Relaxed crystal structures

YbMg2Sb2 (P-3m1), relaxed in r2SCAN+rVV10:
{"group": "P-3m1", "cell": {"a": 4.629, "c": 7.405}, "sites": [["Yb", "1a", 0, 0, 0], ["Mg", "2d", "1/3", "2/3", 0.3664], ["Sb", "2d", "1/3", "2/3", 0.7591]]}

CsZn2Sb2 (I4/mmm), relaxed in r2SCAN+rVV10:
{"group": "I4/mmm", "cell": {"a": 4.158, "c": 17.147}, "sites": [["Cs", "2a", 0, 0, 0], ["Zn", "4d", 0, 0.5, 0.25], ["Sb", "4e", 0, 0, 0.351]]}

BaZn2Sb2 (I4/mmm), relaxed in r2SCAN+rVV10:
{"group": "I4/mmm", "cell": {"a": 4.332, "c": 14.476}, "sites": [["Ba", "2a", 0, 0, 0], ["Zn", "4d", 0, 0.5, 0.25], ["Sb", "4e", 0, 0, 0.3646]]}

RbZn2Sb2 (I4/mmm), relaxed in r2SCAN+rVV10:
{"group": "I4/mmm", "cell": {"a": 4.125, "c": 16.564}, "sites": [["Rb", "2a", 0, 0, 0], ["Zn", "4d", 0, 0.5, 0.25], ["Sb", "4e", 0, 0, 0.3556]]}

CsCd2Sb2 (I4/mmm), relaxed in r2SCAN+rVV10:
{"group": "I4/mmm", "cell": {"a": 4.495, "c": 16.709}, "sites": [["Cs", "2a", 0, 0, 0], ["Cd", "4d", 0, 0.5, 0.25], ["Sb", "4e", 0, 0, 0.3606]]}

RbCu2Sb2 (I4/mmm), relaxed in r2SCAN+rVV10:
{"group": "I4/mmm", "cell": {"a": 3.64, "c": 18.32}, "sites": [["Rb", "2a", 0, 0, 0], ["Cu", "4d", 0, 0.5, 0.25], ["Sb", "4e", 0, 0, 0.354]]}

BaCu2Sb2 (I4/mmm), relaxed in r2SCAN+rVV10:
{"group": "I4/mmm", "cell": {"a": 4.599, "c": 11.251}, "sites": [["Ba", "2a", 0, 0, 0], ["Cu", "4d", 0, 0.5, 0.25], ["Sb", "4e", 0, 0, 0.3641]]}

KCu2Sb2 (I4/mmm), relaxed in r2SCAN+rVV10:
{"group": "I4/mmm", "cell": {"a": 3.603, "c": 17.837}, "sites": [["K", "2a", 0, 0, 0], ["Cu", "4d", 0, 0.5, 0.25], ["Sb", "4e", 0, 0, 0.3581]]}

RbCo2Sb2 (I4/mmm), relaxed in r2SCAN+rVV10:
{"group": "I4/mmm", "cell": {"a": 4.151, "c": 14.474}, "sites": [["Rb", "2a", 0, 0, 0], ["Co", "4d", 0, 0.5, 0.25], ["Sb", "4e", 0, 0, 0.3479]]}

CsAg2Sb2 (I4/mmm), relaxed in r2SCAN+rVV10:
{"group": "I4/mmm", "cell": {"a": 3.951, "c": 19.15}, "sites": [["Cs", "2a", 0, 0, 0], ["Ag", "4d", 0, 0.5, 0.25], ["Sb", "4e", 0, 0, 0.358]]}

CsPd2Sb2 (I4/mmm), relaxed in r2SCAN+rVV10:
{"group": "I4/mmm", "cell": {"a": 4.621, "c": 13.712}, "sites": [["Cs", "2a", 0, 0, 0], ["Pd", "4d", 0, 0.5, 0.25], ["Sb", "4e", 0, 0, 0.3403]]}
